Relaxed structures: F-43m GaP(100) on I41/amd TiO2(112)

2 cells of GaP(100) on 1 of TiO2(112), with [001] along [1-10]; the film is strained by +0.5% and −1.5% in the plane and +0.5% along its normal. The learned potential PET-MAD placed the film on the substrate, for up to three pairs of terminations. DFT then relaxed up to 6 Å on each side of the interface, with the rest of the substrate held and the rest of the film rigid, and the same atoms of each slab alone.

The strained slab of F-43m GaP(100) alone (14 Ga and 14 P atoms), relaxed in r2SCAN+rVV10:
28
Lattice="5.3533 0 0 0 5.4594 0 0 0 33.6" pbc="T T F"
P 4.503 0.671 6.971
Ga 3.487 1.683 8.664
Ga 0.146 5.095 8.663
P 4.492 3.39 9.946
P 1.817 0.658 9.97
Ga 0.486 2.038 11.341
Ga 3.146 4.739 11.344
P 4.493 0.659 12.7
P 1.816 3.388 12.711
Ga 3.153 2.022 14.069
Ga 0.477 4.751 14.069
P 1.815 0.657 15.434
P 4.492 3.387 15.434
Ga 0.477 2.022 16.8
Ga 3.153 4.751 16.8
P 4.492 0.657 18.166
P 1.815 3.387 18.166
Ga 3.153 2.022 19.531
Ga 0.477 4.751 19.531
P 1.812 0.659 20.904
P 4.49 3.387 20.874
Ga 3.169 4.733 22.249
Ga 0.461 2.046 22.257
P 4.493 0.653 23.628
P 1.817 3.391 23.646
Ga 2.836 1.696 24.926
Ga 0.802 5.079 24.935
P 1.781 0.703 26.625

The interface (14 Ga, 32 O, 14 P and 16 Ti atoms), relaxed in r2SCAN+rVV10:
76
Lattice="5.3533 0 0 0 5.4594 0 0 0 50.4" pbc="T T F"
O 5.276 2.22 6.71
O 4.09 4.95 6.711
Ti 4.228 1.005 7.697
Ti 5.136 3.733 7.696
O 0.067 0.151 8.69
O 3.947 2.88 8.691
O 2.679 0.786 8.952
O 1.334 3.515 8.954
Ti 2.595 2.453 9.979
Ti 1.419 5.182 9.976
O 1.326 1.464 10.945
O 2.688 4.193 10.946
O 3.99 2.121 11.329
O 0.023 4.851 11.328
Ti 0 1.102 12.291
Ti 4.015 3.832 12.291
O 4.015 0.102 13.264
O 0 2.831 13.264
O 1.338 0.79 13.651
O 2.677 3.52 13.651
Ti 1.338 2.519 14.623
Ti 2.677 5.249 14.623
O 2.677 1.519 15.596
O 1.338 4.249 15.596
O 0 2.208 15.983
O 4.015 4.937 15.983
Ti 4.015 1.207 16.956
Ti 0 3.937 16.956
O 0 0.207 17.929
O 4.015 2.937 17.929
O 2.677 0.895 18.316
O 1.338 3.625 18.316
Ti 2.677 2.625 19.289
Ti 1.338 5.354 19.289
O 2.728 4.355 20.226
O 1.322 1.617 20.278
O 4.007 2.262 20.664
O 0.022 5.002 20.675
Ti 5.321 1.286 21.622
Ti 4.051 4.013 21.599
O 4.093 0.206 22.708
O 5.258 2.937 22.691
O 2.592 3.713 22.793
O 1.354 0.934 22.934
Ti 1.489 2.803 23.822
Ti 2.625 0.16 23.958
O 2.759 1.766 24.766
O 1.451 4.364 24.895
Ga 2.054 3.636 26.623
P 0.587 2.004 27.023
P 3.711 5.071 27.011
Ga 2.145 0.823 28.389
Ga 4.814 3.535 28.451
P 3.457 2.181 29.821
P 0.828 4.902 29.815
Ga 4.821 0.809 31.158
Ga 2.138 3.542 31.185
P 0.803 2.176 32.548
P 3.479 4.905 32.548
Ga 2.141 0.811 33.914
Ga 4.818 3.54 33.914
P 3.479 2.176 35.28
P 0.803 4.905 35.28
Ga 4.818 0.811 36.645
Ga 2.141 3.54 36.645
P 0.803 2.176 38.011
P 3.479 4.905 38.011
Ga 2.145 0.814 39.38
Ga 4.821 3.542 39.371
P 3.485 2.182 40.732
P 0.799 4.907 40.73
Ga 4.819 0.813 42.126
Ga 2.14 3.545 42.119
P 0.989 2 43.574
P 3.291 5.093 43.574
Ga 4.811 3.542 43.711

The strained slab of F-43m GaP(100) alone (14 Ga and 14 P atoms), relaxed in r2SCAN+rVV10:
28
Lattice="5.3533 0 0 0 5.4594 0 0 0 30.24" pbc="T T F"
Ga 2.135 3.537 6.626
P 0.609 1.992 6.822
P 3.661 5.083 6.823
Ga 2.135 0.808 8.275
Ga 4.812 3.537 8.284
P 3.471 2.172 9.663
P 0.8 4.902 9.663
Ga 4.812 0.808 11.027
Ga 2.136 3.538 11.029
P 0.798 2.172 12.392
P 3.475 4.902 12.392
Ga 2.136 0.807 13.758
Ga 4.813 3.537 13.758
P 3.475 2.172 15.124
P 0.798 4.902 15.124
Ga 4.813 0.807 16.489
Ga 2.136 3.537 16.489
P 0.798 2.172 17.855
P 3.475 4.902 17.855
Ga 2.14 0.81 19.224
Ga 4.816 3.538 19.215
P 3.48 2.179 20.576
P 0.794 4.903 20.574
Ga 4.814 0.81 21.97
Ga 2.135 3.541 21.963
P 0.984 1.997 23.418
P 3.286 5.089 23.418
Ga 4.806 3.538 23.555
